Relaxed structures from a DFT study of N on S's site beside N on S's site across the layer in free-standing monolayer 2H-WS2

They can include metastable forms and reference structures, such as a clean host or a free molecule. Learned potentials proposed many of the starting structures, and made any amorphous part.

A slab (N2S70W36, charge +2), relaxed in r2SCAN+rVV10:
108
Lattice="19.0199 0 0 -9.5099 16.4717 0 0 0 19" pbc="T T F"
S 3.155 1.842 7.928
S 6.34 1.83 7.938
S 9.51 1.829 7.94
S 12.681 1.83 7.937
S 15.867 1.841 7.927
S -1.586 4.555 7.928
S 1.588 4.555 7.928
S 4.758 4.576 7.947
S 7.926 4.575 7.938
S 11.094 4.574 7.938
S 14.263 4.576 7.946
S -3.169 7.319 7.937
S 0.001 7.307 7.946
S 3.17 7.319 7.938
S 6.341 7.321 7.938
S 9.51 7.32 7.94
S 12.68 7.321 7.938
S -4.754 10.066 7.939
S -1.584 10.063 7.939
S 1.585 10.063 7.939
S 4.755 10.066 7.94
S 7.925 10.065 7.938
S 11.096 10.065 7.938
S -6.34 12.812 7.937
S -3.171 12.812 7.939
S 0 12.811 7.939
S 3.172 12.812 7.939
S 6.341 12.811 7.937
S 9.511 12.808 7.946
S -7.943 15.564 7.928
S -4.766 15.563 7.946
S -1.587 15.557 7.939
S 1.588 15.556 7.939
S 4.767 15.562 7.945
S 7.944 15.564 7.927
N 0.001 1.83 8.702
W 3.147 0.013 9.5
W 6.338 0.004 9.499
W 12.683 0.003 9.498
W 15.873 0.012 9.499
W 4.756 2.737 9.5
W 7.924 2.745 9.499
W 11.097 2.745 9.498
W 14.266 2.737 9.499
W 1.621 2.765 9.5
W 17.4 2.765 9.499
W -3.163 5.493 9.499
W 0.001 5.463 9.5
W 3.164 5.493 9.5
W 6.344 5.492 9.499
W 9.511 5.488 9.498
W 12.677 5.492 9.498
W -4.754 8.234 9.498
W -1.587 8.231 9.499
W 1.588 8.231 9.499
W 4.755 8.234 9.499
W 7.924 8.236 9.498
W 11.097 8.236 9.498
W -6.34 10.982 9.498
W -3.168 10.981 9.498
W 0.001 10.979 9.499
W 3.169 10.981 9.499
W 6.341 10.981 9.499
W 9.511 10.977 9.498
W -7.918 13.73 9.499
W -4.759 13.726 9.499
W -1.586 13.727 9.498
W 1.587 13.726 9.498
W 4.76 13.726 9.499
W 7.919 13.73 9.499
W 9.51 16.431 9.5
W 0.001 16.47 9.498
N 0.001 1.83 10.299
S 3.155 1.841 11.073
S 6.341 1.83 11.061
S 9.511 1.829 11.057
S 12.681 1.83 11.06
S 15.866 1.841 11.071
S -1.587 4.555 11.071
S 1.588 4.556 11.073
S 4.759 4.577 11.053
S 7.927 4.575 11.06
S 11.094 4.575 11.059
S 14.262 4.577 11.051
S -3.169 7.32 11.06
S 0 7.307 11.053
S 3.171 7.32 11.061
S 6.341 7.321 11.06
S 9.51 7.32 11.057
S 12.68 7.321 11.059
S -4.754 10.066 11.057
S -1.584 10.064 11.058
S 1.585 10.063 11.059
S 4.755 10.066 11.057
S 7.925 10.065 11.059
S 11.096 10.064 11.059
S -6.34 12.811 11.06
S -3.171 12.812 11.058
S 0 12.811 11.057
S 3.172 12.812 11.058
S 6.341 12.811 11.06
S 9.51 12.807 11.052
S -7.943 15.564 11.072
S -4.766 15.562 11.053
S -1.586 15.556 11.059
S 1.588 15.556 11.058
S 4.766 15.562 11.052
S 7.943 15.564 11.071

A slab (N2S70W36, charge +2, net moment 2 μB), relaxed in r2SCAN+rVV10:
108
Lattice="19.0199 0 0 -9.5099 16.4717 0 0 0 19" pbc="T T F"
S 3.145 1.841 7.924
S 6.338 1.833 7.938
S 9.51 1.826 7.937
S 12.684 1.834 7.937
S 15.875 1.841 7.923
S -1.589 4.56 7.921
S 1.589 4.559 7.922
S 4.759 4.575 7.944
S 7.924 4.574 7.938
S 11.096 4.573 7.938
S 14.261 4.576 7.943
S -3.168 7.32 7.937
S 0 7.303 7.944
S 3.168 7.32 7.938
S 6.343 7.322 7.937
S 9.51 7.316 7.937
S 12.678 7.323 7.937
S -4.755 10.064 7.938
S -1.586 10.065 7.938
S 1.587 10.065 7.938
S 4.755 10.064 7.937
S 7.922 10.065 7.938
S 11.099 10.064 7.937
S -6.345 12.813 7.936
S -3.17 12.814 7.939
S 0 12.808 7.938
S 3.171 12.815 7.939
S 6.346 12.813 7.936
S 9.51 12.803 7.943
S -7.939 15.565 7.921
S -4.767 15.56 7.943
S -1.59 15.559 7.939
S 1.591 15.558 7.939
S 4.767 15.56 7.942
S 7.941 15.566 7.921
N -0.002 1.82 8.71
W 3.151 0.011 9.5
W 6.333 0.007 9.5
W 12.688 0.008 9.5
W 15.869 0.011 9.5
W 4.743 2.734 9.5
W 7.929 2.743 9.5
W 11.092 2.743 9.5
W 14.278 2.734 9.5
W 1.619 2.778 9.5
W 17.401 2.78 9.5
W -3.17 5.49 9.5
W 0 5.457 9.5
W 3.17 5.49 9.5
W 6.342 5.495 9.5
W 9.51 5.486 9.5
W 12.679 5.495 9.5
W -4.753 8.232 9.5
W -1.584 8.233 9.5
W 1.584 8.233 9.5
W 4.754 8.232 9.5
W 7.929 8.235 9.5
W 11.091 8.235 9.5
W -6.337 10.983 9.5
W -3.174 10.982 9.5
W 0 10.977 9.5
W 3.174 10.982 9.5
W 6.337 10.983 9.5
W 9.51 10.972 9.5
W -7.925 13.732 9.5
W -4.763 13.723 9.5
W -1.582 13.728 9.5
W 1.583 13.728 9.5
W 4.764 13.724 9.5
W 7.926 13.734 9.5
W 9.511 16.413 9.5
W 0.001 16.468 9.5
N -0.001 1.82 10.29
S 3.145 1.841 11.077
S 6.338 1.833 11.062
S 9.51 1.825 11.064
S 12.684 1.834 11.063
S 15.875 1.841 11.077
S -1.589 4.56 11.079
S 1.588 4.559 11.079
S 4.759 4.575 11.056
S 7.924 4.574 11.063
S 11.096 4.573 11.063
S 14.261 4.575 11.057
S -3.168 7.32 11.063
S 0 7.303 11.056
S 3.168 7.32 11.063
S 6.343 7.322 11.063
S 9.51 7.316 11.064
S 12.678 7.323 11.063
S -4.755 10.064 11.063
S -1.586 10.065 11.062
S 1.587 10.065 11.062
S 4.755 10.064 11.063
S 7.922 10.065 11.063
S 11.099 10.064 11.063
S -6.345 12.813 11.065
S -3.17 12.814 11.062
S 0 12.809 11.063
S 3.171 12.815 11.061
S 6.346 12.813 11.064
S 9.51 12.803 11.057
S -7.939 15.565 11.079
S -4.767 15.56 11.058
S -1.589 15.559 11.062
S 1.591 15.558 11.061
S 4.767 15.56 11.058
S 7.941 15.566 11.079

A slab (N2S70W36, charge +1, net moment 1 μB), relaxed in r2SCAN+rVV10:
108
Lattice="19.0199 0 0 -9.5099 16.4717 0 0 0 19" pbc="T T F"
S 3.155 1.842 7.925
S 6.339 1.83 7.937
S 9.51 1.829 7.94
S 12.681 1.83 7.936
S 15.866 1.842 7.924
S -1.587 4.555 7.925
S 1.588 4.555 7.925
S 4.759 4.577 7.946
S 7.926 4.574 7.938
S 11.094 4.575 7.938
S 14.262 4.577 7.945
S -3.169 7.319 7.936
S 0.001 7.306 7.945
S 3.17 7.319 7.937
S 6.34 7.321 7.938
S 9.51 7.32 7.94
S 12.68 7.321 7.938
S -4.754 10.066 7.94
S -1.584 10.063 7.939
S 1.585 10.062 7.939
S 4.755 10.065 7.94
S 7.924 10.064 7.938
S 11.096 10.065 7.938
S -6.34 12.812 7.936
S -3.172 12.813 7.939
S 0 12.811 7.94
S 3.172 12.812 7.939
S 6.341 12.811 7.936
S 9.511 12.807 7.945
S -7.943 15.564 7.925
S -4.767 15.563 7.945
S -1.588 15.557 7.939
S 1.588 15.557 7.939
S 4.768 15.563 7.944
S 7.944 15.564 7.924
N 0.001 1.83 8.706
W 3.146 0.013 9.5
W 6.337 0.005 9.5
W 12.683 0.004 9.5
W 15.875 0.013 9.5
W 4.754 2.738 9.5
W 7.923 2.745 9.5
W 11.097 2.745 9.5
W 14.266 2.738 9.5
W 1.625 2.768 9.5
W 17.397 2.767 9.5
W -3.164 5.493 9.5
W 0 5.462 9.5
W 3.165 5.492 9.5
W 6.344 5.492 9.5
W 9.51 5.488 9.5
W 12.677 5.492 9.5
W -4.753 8.234 9.5
W -1.587 8.23 9.5
W 1.588 8.23 9.5
W 4.754 8.233 9.5
W 7.924 8.236 9.5
W 11.097 8.236 9.5
W -6.341 10.982 9.5
W -3.168 10.981 9.5
W 0 10.978 9.5
W 3.169 10.981 9.5
W 6.342 10.982 9.5
W 9.51 10.976 9.5
W -7.919 13.73 9.5
W -4.761 13.726 9.5
W -1.587 13.727 9.5
W 1.588 13.727 9.5
W 4.761 13.726 9.5
W 7.92 13.729 9.5
W 9.51 16.426 9.5
W 0 16.47 9.5
N 0.001 1.83 10.293
S 3.154 1.841 11.076
S 6.339 1.83 11.064
S 9.51 1.829 11.06
S 12.682 1.83 11.063
S 15.866 1.841 11.075
S -1.587 4.555 11.075
S 1.588 4.555 11.076
S 4.759 4.577 11.055
S 7.927 4.574 11.063
S 11.094 4.574 11.062
S 14.262 4.577 11.055
S -3.169 7.319 11.064
S 0 7.305 11.055
S 3.17 7.319 11.064
S 6.341 7.321 11.063
S 9.51 7.32 11.06
S 12.68 7.321 11.062
S -4.754 10.066 11.06
S -1.584 10.062 11.061
S 1.585 10.063 11.061
S 4.755 10.066 11.06
S 7.924 10.065 11.062
S 11.096 10.065 11.062
S -6.341 12.812 11.064
S -3.172 12.813 11.061
S 0.001 12.811 11.06
S 3.173 12.813 11.061
S 6.341 12.812 11.063
S 9.51 12.807 11.055
S -7.943 15.564 11.075
S -4.767 15.563 11.056
S -1.587 15.557 11.061
S 1.588 15.557 11.061
S 4.768 15.563 11.055
S 7.943 15.564 11.075

A slab (N2S70W36, charge +1, net moment 1 μB), relaxed in r2SCAN+rVV10:
108
Lattice="19.0199 0 0 -9.5099 16.4717 0 0 0 19" pbc="T T F"
S 3.131 1.83 7.945
S 6.333 1.827 7.941
S 9.511 1.83 7.939
S 12.689 1.827 7.943
S 15.891 1.829 7.947
S -1.564 4.54 7.946
S 1.565 4.54 7.946
S 4.744 4.568 7.944
S 7.923 4.574 7.938
S 11.099 4.573 7.939
S 14.277 4.568 7.945
S -3.163 7.314 7.942
S 0.001 7.32 7.936
S 3.165 7.315 7.941
S 6.338 7.319 7.938
S 9.511 7.32 7.94
S 12.684 7.318 7.939
S -4.754 10.066 7.938
S -1.583 10.067 7.937
S 1.586 10.067 7.937
S 4.756 10.066 7.939
S 7.926 10.069 7.939
S 11.095 10.069 7.939
S -6.34 12.819 7.942
S -3.168 12.811 7.937
S 0.001 12.811 7.937
S 3.17 12.811 7.938
S 6.342 12.819 7.943
S 9.511 12.825 7.945
S -7.945 15.591 7.946
S -4.755 15.557 7.936
S -1.583 15.556 7.937
S 1.586 15.555 7.938
S 4.756 15.557 7.938
S 7.946 15.591 7.947
N 0 1.83 8.405
W 3.167 0.002 9.499
W 9.511 -0.001 9.5
W 15.855 0.002 9.501
W 0.001 0.111 9.5
W -1.489 2.69 9.5
W 1.49 2.689 9.499
W 4.739 2.734 9.499
W 7.923 2.744 9.499
W 11.099 2.744 9.5
W 14.284 2.734 9.501
W -3.151 5.48 9.5
W 0.001 5.486 9.499
W 3.152 5.48 9.499
W 6.333 5.486 9.499
W 9.511 5.488 9.5
W 12.688 5.486 9.5
W -4.751 8.234 9.499
W -1.581 8.235 9.499
W 1.583 8.234 9.499
W 4.753 8.234 9.499
W 7.924 8.237 9.499
W 11.098 8.237 9.5
W -6.339 10.984 9.499
W -3.168 10.981 9.499
W 0.001 10.982 9.499
W 3.17 10.981 9.5
W 6.341 10.984 9.5
W 9.511 10.99 9.5
W -7.923 13.746 9.5
W -4.753 13.73 9.499
W -1.583 13.726 9.499
W 1.585 13.726 9.5
W 4.755 13.73 9.501
W 7.925 13.747 9.501
W -3.171 16.469 9.499
W 3.173 16.469 9.501
N 0.001 1.831 10.595
S 3.131 1.83 11.053
S 6.333 1.827 11.057
S 9.511 1.83 11.061
S 12.689 1.827 11.058
S 15.892 1.83 11.055
S -1.563 4.54 11.054
S 1.566 4.54 11.053
S 4.744 4.568 11.054
S 7.923 4.574 11.06
S 11.099 4.574 11.061
S 14.277 4.569 11.055
S -3.162 7.315 11.057
S 0.001 7.32 11.062
S 3.165 7.315 11.057
S 6.338 7.318 11.06
S 9.511 7.32 11.059
S 12.684 7.319 11.061
S -4.754 10.066 11.06
S -1.584 10.067 11.061
S 1.585 10.066 11.061
S 4.756 10.066 11.061
S 7.926 10.069 11.061
S 11.096 10.069 11.06
S -6.34 12.819 11.057
S -3.168 12.811 11.061
S 0.001 12.811 11.062
S 3.17 12.811 11.062
S 6.342 12.819 11.058
S 9.511 12.824 11.055
S -7.944 15.591 11.053
S -4.754 15.557 11.062
S -1.584 15.555 11.061
S 1.585 15.555 11.062
S 4.756 15.557 11.064
S 7.946 15.591 11.054

A slab (N2S70W36), relaxed in r2SCAN+rVV10:
108
Lattice="19.0199 0 0 -9.5099 16.4717 0 0 0 19" pbc="T T F"
S 3.153 1.842 7.919
S 6.337 1.831 7.933
S 9.511 1.829 7.939
S 12.684 1.831 7.934
S 15.867 1.842 7.921
S -1.587 4.553 7.92
S 1.587 4.554 7.919
S 4.758 4.576 7.941
S 7.926 4.574 7.936
S 11.095 4.574 7.937
S 14.262 4.576 7.943
S -3.169 7.316 7.934
S 0 7.302 7.943
S 3.17 7.316 7.933
S 6.34 7.321 7.936
S 9.51 7.32 7.938
S 12.68 7.321 7.936
S -4.755 10.065 7.939
S -1.584 10.061 7.938
S 1.585 10.061 7.938
S 4.755 10.066 7.939
S 7.924 10.065 7.936
S 11.096 10.065 7.936
S -6.343 12.813 7.934
S -3.173 12.813 7.937
S 0.001 12.811 7.939
S 3.174 12.813 7.938
S 6.343 12.813 7.934
S 9.51 12.808 7.943
S -7.944 15.564 7.92
S -4.77 15.565 7.943
S -1.588 15.558 7.937
S 1.59 15.558 7.938
S 4.771 15.565 7.944
S 7.944 15.565 7.921
N 0 1.83 8.713
W 3.143 0.015 9.499
W 6.335 0.005 9.499
W 9.51 -0.001 9.5
W 12.685 0.005 9.501
W 15.878 0.015 9.501
W 4.753 2.739 9.499
W 7.922 2.744 9.499
W 11.099 2.744 9.5
W 14.267 2.739 9.501
W 1.628 2.77 9.499
W 17.392 2.77 9.501
W -3.164 5.491 9.5
W 0 5.458 9.5
W 3.164 5.491 9.499
W 6.344 5.492 9.499
W 9.51 5.488 9.499
W 12.676 5.492 9.5
W -4.753 8.232 9.5
W -1.588 8.228 9.5
W 1.588 8.227 9.499
W 4.753 8.232 9.499
W 7.924 8.236 9.499
W 11.097 8.236 9.5
W -6.341 10.984 9.5
W -3.169 10.981 9.499
W 0 10.977 9.499
W 3.17 10.981 9.5
W 6.342 10.984 9.5
W 9.51 10.976 9.5
W -7.921 13.73 9.5
W -4.763 13.727 9.499
W -1.588 13.727 9.499
W 1.588 13.727 9.5
W 4.763 13.727 9.501
W 7.922 13.73 9.501
W 9.51 16.422 9.501
N 0 1.83 10.288
S 3.154 1.842 11.079
S 6.337 1.831 11.065
S 9.51 1.829 11.06
S 12.683 1.831 11.067
S 15.867 1.842 11.081
S -1.587 4.554 11.08
S 1.588 4.554 11.079
S 4.758 4.576 11.056
S 7.926 4.574 11.062
S 11.094 4.574 11.063
S 14.262 4.577 11.058
S -3.169 7.317 11.066
S 0 7.302 11.056
S 3.17 7.316 11.065
S 6.34 7.321 11.062
S 9.51 7.32 11.061
S 12.68 7.321 11.063
S -4.754 10.065 11.06
S -1.584 10.061 11.061
S 1.585 10.061 11.061
S 4.755 10.065 11.061
S 7.924 10.065 11.063
S 11.096 10.065 11.063
S -6.342 12.813 11.066
S -3.173 12.813 11.061
S 0 12.81 11.06
S 3.174 12.813 11.062
S 6.343 12.813 11.067
S 9.51 12.807 11.058
S -7.944 15.565 11.08
S -4.77 15.565 11.056
S -1.589 15.558 11.061
S 1.589 15.558 11.062
S 4.771 15.565 11.057
S 7.945 15.565 11.081

A slab (N2S70W36, net moment 2 μB), relaxed in r2SCAN+rVV10:
108
Lattice="19.0199 0 0 -9.5099 16.4717 0 0 0 19" pbc="T T F"
S 3.128 1.832 7.941
S 6.329 1.829 7.939
S 9.511 1.831 7.939
S 12.692 1.829 7.94
S 15.894 1.832 7.941
S -1.564 4.536 7.941
S 1.566 4.537 7.941
S 4.744 4.568 7.941
S 7.922 4.573 7.938
S 11.099 4.573 7.938
S 14.277 4.568 7.942
S -3.163 7.31 7.94
S 0.001 7.314 7.936
S 3.164 7.311 7.939
S 6.337 7.318 7.938
S 9.511 7.32 7.939
S 12.684 7.318 7.938
S -4.755 10.065 7.939
S -1.584 10.063 7.938
S 1.586 10.063 7.938
S 4.756 10.065 7.939
S 7.926 10.07 7.938
S 11.095 10.07 7.938
S -6.344 12.821 7.94
S -3.171 12.812 7.938
S 0.001 12.811 7.938
S 3.172 12.812 7.938
S 6.346 12.821 7.94
S 9.511 12.825 7.942
S -7.947 15.593 7.941
S -4.76 15.56 7.936
S -1.586 15.557 7.938
S 1.588 15.557 7.938
S 4.761 15.559 7.937
S 7.949 15.593 7.942
N 0.001 1.829 8.402
W 3.162 0.005 9.5
W 6.335 0 9.5
W 9.511 0 9.5
W 12.687 0 9.5
W 15.86 0.005 9.5
W 0.001 0.107 9.5
W -1.491 2.691 9.5
W 1.493 2.691 9.5
W 4.736 2.737 9.5
W 7.92 2.743 9.5
W 11.101 2.743 9.5
W 14.286 2.737 9.5
W -3.153 5.476 9.5
W 0.001 5.48 9.5
W 3.154 5.477 9.5
W 6.334 5.486 9.5
W 9.511 5.488 9.5
W 12.688 5.486 9.5
W -4.75 8.231 9.5
W -1.581 8.23 9.5
W 1.583 8.23 9.5
W 4.752 8.231 9.5
W 7.924 8.236 9.5
W 11.098 8.237 9.5
W -6.34 10.986 9.5
W -3.17 10.98 9.5
W 0.001 10.98 9.5
W 3.171 10.98 9.5
W 6.342 10.986 9.5
W 9.511 10.989 9.5
W -7.927 13.747 9.5
W -4.757 13.731 9.5
W -1.585 13.726 9.5
W 1.587 13.727 9.5
W 4.759 13.731 9.5
W 7.929 13.747 9.5
N 0.001 1.83 10.598
S 3.128 1.832 11.059
S 6.329 1.829 11.06
S 9.511 1.831 11.061
S 12.692 1.829 11.061
S 15.894 1.832 11.059
S -1.564 4.536 11.059
S 1.566 4.537 11.059
S 4.744 4.568 11.058
S 7.922 4.573 11.061
S 11.099 4.573 11.062
S 14.277 4.568 11.058
S -3.163 7.311 11.06
S 0.001 7.314 11.063
S 3.164 7.311 11.06
S 6.337 7.318 11.061
S 9.511 7.32 11.061
S 12.684 7.318 11.062
S -4.755 10.065 11.061
S -1.584 10.064 11.062
S 1.586 10.063 11.062
S 4.756 10.065 11.061
S 7.926 10.069 11.062
S 11.095 10.07 11.062
S -6.344 12.821 11.06
S -3.171 12.812 11.062
S 0.001 12.811 11.062
S 3.172 12.812 11.062
S 6.346 12.821 11.061
S 9.511 12.825 11.058
S -7.947 15.593 11.059
S -4.76 15.56 11.063
S -1.586 15.557 11.062
S 1.587 15.557 11.062
S 4.761 15.559 11.064
S 7.949 15.593 11.059

A slab (N2S70W36, charge +1, net moment 1 μB), relaxed in HSE06:
108
Lattice="18.9535 0 0 -9.4768 16.4142 0 0 0 19" pbc="T T F"
S 6.312 1.82 7.944
S 9.477 1.823 7.942
S 12.643 1.82 7.947
S 4.727 4.552 7.947
S 7.895 4.558 7.941
S 11.06 4.557 7.942
S 14.227 4.552 7.949
S -3.153 7.291 7.945
S 0 7.299 7.939
S 3.153 7.292 7.944
S 6.315 7.293 7.941
S 9.477 7.295 7.942
S 12.639 7.293 7.942
S -4.738 10.031 7.941
S -1.579 10.033 7.94
S 1.579 10.033 7.94
S 4.739 10.031 7.942
S 7.898 10.035 7.942
S 11.056 10.034 7.942
S -6.318 12.773 7.945
S -3.157 12.766 7.94
S 0.001 12.767 7.94
S 3.157 12.766 7.942
S 6.318 12.774 7.947
S 9.476 12.781 7.949
S -4.736 15.5 7.94
S -1.577 15.501 7.941
S 1.579 15.501 7.942
S 4.735 15.5 7.943
S 3.123 1.821 7.951
S 15.83 1.821 7.954
S -1.559 4.529 7.952
S 1.559 4.529 7.951
S -7.914 15.534 7.953
S 7.913 15.534 7.954
N -0.001 1.823 8.414
W 3.159 0 9.5
W 9.477 -0.001 9.499
W 15.794 -0.001 9.502
W 0.001 0.11 9.502
W -1.485 2.681 9.501
W 1.484 2.68 9.5
W 4.724 2.724 9.498
W 7.895 2.734 9.498
W 11.059 2.734 9.5
W 14.231 2.725 9.501
W -3.141 5.463 9.5
W 0 5.472 9.499
W 3.141 5.464 9.498
W 6.31 5.467 9.498
W 9.477 5.469 9.498
W 12.643 5.467 9.499
W -4.736 8.205 9.498
W -1.576 8.208 9.498
W 1.576 8.208 9.498
W 4.736 8.205 9.498
W 7.896 8.208 9.498
W 11.058 8.208 9.498
W -6.318 10.945 9.499
W -3.158 10.943 9.498
W 0 10.944 9.498
W 3.158 10.943 9.499
W 6.318 10.945 9.5
W 9.477 10.952 9.499
W -7.895 13.697 9.5
W -4.735 13.681 9.499
W -1.578 13.678 9.498
W 1.578 13.678 9.5
W 4.736 13.681 9.501
W 7.895 13.697 9.501
W -3.159 16.41 9.498
W 3.159 16.411 9.501
N 0 1.824 10.589
S 3.124 1.822 11.047
S 15.83 1.821 11.05
S -1.559 4.531 11.048
S 1.56 4.53 11.047
S 4.727 4.553 11.049
S -7.912 15.533 11.048
S 7.913 15.534 11.049
S 6.312 1.82 11.052
S 9.476 1.824 11.056
S 12.641 1.821 11.054
S 7.894 4.558 11.055
S 11.059 4.558 11.056
S 14.226 4.553 11.051
S -3.153 7.292 11.052
S 0 7.299 11.057
S 3.153 7.292 11.052
S 6.315 7.293 11.055
S 9.477 7.295 11.054
S 12.638 7.293 11.055
S -4.738 10.031 11.055
S -1.579 10.033 11.056
S 1.579 10.032 11.056
S 4.738 10.03 11.056
S 7.898 10.033 11.056
S 11.056 10.033 11.055
S -6.317 12.773 11.053
S -3.157 12.765 11.056
S 0 12.766 11.058
S 3.156 12.765 11.058
S 6.318 12.772 11.055
S 9.477 12.779 11.051
S -4.735 15.5 11.058
S -1.578 15.501 11.057
S 1.577 15.5 11.058
S 4.734 15.5 11.061

A slab (N2S70W36), relaxed in HSE06:
108
Lattice="18.9535 0 0 -9.4768 16.4142 0 0 0 19" pbc="T T F"
S 3.146 1.837 7.924
S 6.316 1.825 7.938
S 9.477 1.823 7.944
S 12.638 1.825 7.939
S 15.808 1.837 7.925
S -1.585 4.541 7.924
S 1.585 4.541 7.924
S 4.743 4.562 7.947
S 7.899 4.559 7.941
S 11.055 4.559 7.941
S 14.211 4.562 7.948
S -3.159 7.293 7.938
S 0 7.277 7.948
S 3.159 7.293 7.938
S 6.318 7.296 7.941
S 9.477 7.295 7.943
S 12.636 7.296 7.941
S -4.738 10.031 7.944
S -1.579 10.026 7.943
S 1.579 10.026 7.943
S 4.738 10.031 7.944
S 7.896 10.03 7.941
S 11.057 10.03 7.941
S -6.32 12.768 7.938
S -3.162 12.769 7.943
S 0 12.766 7.944
S 3.163 12.769 7.943
S 6.32 12.768 7.939
S 9.477 12.762 7.948
S -7.916 15.507 7.925
S -4.754 15.511 7.948
S -1.583 15.504 7.943
S 1.584 15.504 7.943
S 4.754 15.511 7.949
S 7.916 15.507 7.925
N 0 1.823 8.729
W 3.131 0.016 9.5
W 6.313 0.006 9.5
W 9.477 -0.001 9.5
W 12.641 0.006 9.5
W 15.823 0.016 9.501
W 4.739 2.731 9.5
W 7.894 2.735 9.5
W 11.059 2.735 9.5
W 14.215 2.731 9.5
W 1.624 2.761 9.5
W 17.33 2.761 9.5
W 0 5.439 9.5
W -3.155 5.474 9.5
W 3.155 5.474 9.499
W 6.323 5.474 9.5
W 9.477 5.47 9.5
W 12.631 5.474 9.5
W -4.737 8.204 9.5
W -1.582 8.2 9.5
W 1.582 8.2 9.5
W 4.737 8.204 9.5
W 7.896 8.208 9.5
W 11.058 8.208 9.5
W -6.319 10.945 9.5
W -3.158 10.943 9.5
W 0 10.939 9.5
W 3.158 10.943 9.5
W 6.319 10.945 9.5
W 9.477 10.937 9.5
W -7.893 13.68 9.5
W -4.746 13.679 9.5
W -1.582 13.68 9.5
W 1.582 13.68 9.5
W 4.746 13.679 9.501
W 7.893 13.68 9.501
W 9.477 16.363 9.5
N 0 1.824 10.271
S 3.146 1.838 11.075
S 6.316 1.825 11.061
S 9.477 1.823 11.056
S 12.638 1.825 11.062
S 15.808 1.838 11.076
S -1.585 4.541 11.075
S 1.585 4.541 11.075
S 4.742 4.562 11.052
S 7.898 4.559 11.058
S 11.055 4.559 11.059
S 14.211 4.562 11.053
S -3.159 7.293 11.062
S 0 7.277 11.051
S 3.159 7.293 11.061
S 6.318 7.296 11.059
S 9.477 7.295 11.057
S 12.636 7.296 11.059
S -4.738 10.031 11.056
S -1.579 10.026 11.057
S 1.579 10.026 11.057
S 4.738 10.031 11.056
S 7.896 10.03 11.059
S 11.057 10.03 11.059
S -6.319 12.768 11.062
S -3.162 12.769 11.057
S 0 12.766 11.056
S 3.162 12.769 11.058
S 6.32 12.768 11.062
S 9.477 12.762 11.053
S -7.916 15.507 11.076
S -4.754 15.511 11.051
S -1.583 15.504 11.057
S 1.583 15.504 11.058
S 4.754 15.511 11.052
S 7.916 15.507 11.076

A slab (N2S70W36, net moment 2 μB), relaxed in HSE06:
108
Lattice="18.9535 0 0 -9.4768 16.4142 0 0 0 19" pbc="T T F"
S 3.12 1.824 7.946
S 6.308 1.823 7.945
S 9.477 1.825 7.944
S 12.646 1.823 7.944
S 15.835 1.825 7.945
S -1.56 4.525 7.946
S 1.56 4.525 7.946
S 4.727 4.552 7.947
S 7.894 4.558 7.944
S 11.059 4.558 7.944
S 14.227 4.553 7.946
S -3.153 7.286 7.945
S 0 7.291 7.941
S 3.153 7.286 7.945
S 6.315 7.293 7.944
S 9.477 7.295 7.944
S 12.639 7.293 7.944
S -4.739 10.03 7.944
S -1.58 10.029 7.944
S 1.58 10.029 7.943
S 4.739 10.03 7.944
S 7.898 10.034 7.944
S 11.056 10.034 7.944
S -6.322 12.776 7.944
S -3.16 12.767 7.943
S 0 12.766 7.943
S 3.16 12.767 7.943
S 6.322 12.776 7.944
S 9.477 12.78 7.946
S -7.917 15.536 7.946
S -4.742 15.504 7.941
S -1.581 15.503 7.943
S 1.581 15.503 7.943
S 4.742 15.504 7.94
S 7.918 15.536 7.945
N 0 1.824 8.409
W 3.153 0.003 9.5
W 6.313 -0.001 9.501
W 9.477 0 9.501
W 12.641 0 9.5
W 15.801 0.004 9.499
W 0.001 0.106 9.5
W -1.488 2.683 9.5
W 1.488 2.682 9.499
W 4.72 2.728 9.501
W 7.892 2.734 9.501
W 11.062 2.734 9.501
W 14.234 2.729 9.5
W -3.143 5.458 9.5
W 0 5.464 9.5
W 3.143 5.459 9.501
W 6.311 5.467 9.501
W 9.477 5.469 9.501
W 12.642 5.467 9.501
W -4.734 8.203 9.501
W -1.577 8.203 9.501
W 1.577 8.202 9.501
W 4.735 8.203 9.501
W 7.896 8.208 9.501
W 11.058 8.208 9.501
W -6.319 10.948 9.501
W -3.159 10.942 9.501
W 0 10.942 9.501
W 3.16 10.942 9.5
W 6.319 10.948 9.5
W 9.477 10.951 9.5
W -7.9 13.698 9.5
W -4.74 13.683 9.501
W -1.58 13.679 9.501
W 1.58 13.679 9.5
W 4.741 13.683 9.5
W 7.9 13.698 9.499
N 0.001 1.823 10.59
S 3.119 1.824 11.054
S 6.307 1.822 11.057
S 9.477 1.824 11.057
S 12.647 1.823 11.056
S 15.835 1.824 11.054
S -1.56 4.523 11.054
S 1.56 4.524 11.054
S 4.726 4.552 11.055
S 7.894 4.558 11.058
S 11.06 4.558 11.058
S 14.227 4.552 11.055
S -3.153 7.286 11.057
S 0 7.29 11.06
S 3.153 7.286 11.057
S 6.315 7.293 11.058
S 9.477 7.295 11.058
S 12.639 7.293 11.058
S -4.739 10.03 11.058
S -1.579 10.029 11.058
S 1.58 10.029 11.058
S 4.739 10.03 11.057
S 7.898 10.035 11.057
S 11.056 10.035 11.058
S -6.322 12.776 11.057
S -3.16 12.767 11.058
S 0 12.766 11.058
S 3.161 12.767 11.058
S 6.323 12.776 11.056
S 9.476 12.781 11.054
S -7.917 15.536 11.054
S -4.742 15.504 11.06
S -1.58 15.503 11.058
S 1.581 15.503 11.058
S 4.743 15.505 11.059
S 7.917 15.537 11.053
